Relaxed surfaces of TiCuAg2 (Pmmn)

Miller indices refer to the conventional cell with roughly a = 5.6 Å, b = 4.7 Å, c = 4.9 Å. A slab's termination, or an adsorbate's site, needn't be the most stable one. Unless it was free, the lattice is the bulk crystal's, which may come from another functional.

A (001) slab (8 Ag, 4 Cu and 4 Ti atoms), relaxed in r2SCAN:
16
Lattice="4.598 0 0 0 5.6148 0 0 0 22.7732" pbc="T T F"
Ag 1.149 2.82 7.308
Ag 1.149 5.602 7.308
Ti 3.448 1.404 8.239
Cu 3.448 4.211 8.217
Ti 1.149 4.211 9.599
Cu 1.149 1.404 9.745
Ag 3.448 2.812 10.594
Ag 3.448 5.61 10.594
Ag 1.149 0.005 12.18
Ag 1.149 2.802 12.18
Cu 3.448 4.211 13.027
Ti 3.448 1.404 13.173
Ti 1.149 4.211 14.534
Cu 1.149 1.404 14.557
Ag 3.448 0.012 15.465
Ag 3.448 2.795 15.465

A (001) slab with O added as an adsorbate (16 Ag, 8 Cu, 1 O and 8 Ti atoms, net moment 1.6 μB), relaxed in r2SCAN with the first 16 atoms held:
33
Lattice="4.598 5.6148 0 -4.598 5.6148 0 0 0 22.7732" pbc="T T F"
Ag 1.149 2.82 6.058
Ag -3.448 5.602 6.058
Ag 1.149 5.602 6.058
Ag 1.149 8.435 6.058
Ti -1.149 1.404 6.989
Cu -1.149 4.211 6.967
Cu 3.448 4.211 6.967
Ti -1.149 7.019 6.989
Ti -3.448 4.211 8.349
Ti 1.149 4.211 8.349
Cu 1.149 1.404 8.495
Cu 1.149 7.019 8.495
Ag -1.149 2.812 9.344
Ag -1.149 5.61 9.344
Ag 3.448 5.61 9.344
Ag -1.149 8.427 9.344
Ag 1.149 2.78 10.907
Ag -3.448 5.593 10.938
Ag 1.149 8.378 10.906
Ag 1.149 5.61 10.984
Cu -1.139 4.226 11.785
Cu 3.438 4.226 11.785
Ti -1.129 1.447 11.907
Ti -1.17 7.062 11.907
Ti 1.149 9.689 13.243
Ti 1.149 4.157 13.325
Cu -3.448 6.951 13.318
Cu 1.149 7.025 13.451
Ag -1.129 2.735 14.235
Ag -1.306 5.56 14.221
Ag 3.605 5.56 14.221
Ag -1.17 8.35 14.235
O 1.149 5.336 14.601

A (001) slab with O added as an adsorbate (16 Ag, 8 Cu, 1 O and 8 Ti atoms, net moment 1.4 μB), relaxed in r2SCAN with the first 16 atoms held:
33
Lattice="4.598 5.6148 0 -4.598 5.6148 0 0 0 22.7732" pbc="T T F"
Ag 1.149 2.82 6.058
Ag -3.448 5.602 6.058
Ag 1.149 5.602 6.058
Ag 1.149 8.435 6.058
Ti -1.149 1.404 6.989
Cu -1.149 4.211 6.967
Cu 3.448 4.211 6.967
Ti -1.149 7.019 6.989
Ti -3.448 4.211 8.349
Ti 1.149 4.211 8.349
Cu 1.149 1.404 8.495
Cu 1.149 7.019 8.495
Ag -1.149 2.812 9.344
Ag -1.149 5.61 9.344
Ag 3.448 5.61 9.344
Ag -1.149 8.427 9.344
Ag 1.15 2.802 10.903
Ag 1.15 5.62 10.903
Ag -3.454 5.606 10.961
Ag 1.144 8.431 10.961
Cu -1.146 4.211 11.805
Cu -1.145 9.826 11.775
Ti -1.16 1.425 11.901
Ti -1.16 6.997 11.901
Ti 1.175 4.211 13.237
Cu 1.121 1.458 13.278
Cu 1.121 6.964 13.278
Ti -3.373 4.211 13.464
Ag 3.441 5.621 14.187
Ag -1.157 8.416 14.187
Ag -1.058 2.756 14.264
Ag -1.058 5.666 14.264
O -2.874 4.211 15.075

A (001) slab with O added as an adsorbate (16 Ag, 8 Cu, 1 O and 8 Ti atoms, net moment 0.2 μB), relaxed in r2SCAN with the first 16 atoms held:
33
Lattice="4.598 5.6148 0 -4.598 5.6148 0 0 0 22.7732" pbc="T T F"
Ag 1.149 2.82 6.058
Ag -3.448 5.602 6.058
Ag 1.149 5.602 6.058
Ag 1.149 8.435 6.058
Ti -1.149 1.404 6.989
Cu -1.149 4.211 6.967
Cu 3.448 4.211 6.967
Ti -1.149 7.019 6.989
Ti -3.448 4.211 8.349
Ti 1.149 4.211 8.349
Cu 1.149 1.404 8.495
Cu 1.149 7.019 8.495
Ag -1.149 2.812 9.344
Ag -1.149 5.61 9.344
Ag 3.448 5.61 9.344
Ag -1.149 8.427 9.344
Ag 1.14 2.778 10.938
Ag 1.164 5.582 10.933
Ag 1.144 8.399 10.924
Ag -3.451 5.578 10.957
Cu -1.108 9.787 11.734
Cu -1.164 4.178 11.833
Ti -1.143 7.002 11.842
Ti -1.171 1.506 11.956
Cu -3.402 6.858 13.31
Cu 1.185 6.977 13.281
Ti -3.323 4.099 13.408
Ag 1.212 4.156 13.369
Ag 3.545 5.539 14.108
Ti -0.965 2.704 14.209
Ag -1.004 5.659 14.168
Ag -1.147 8.362 14.162
O -2.375 3.69 14.896
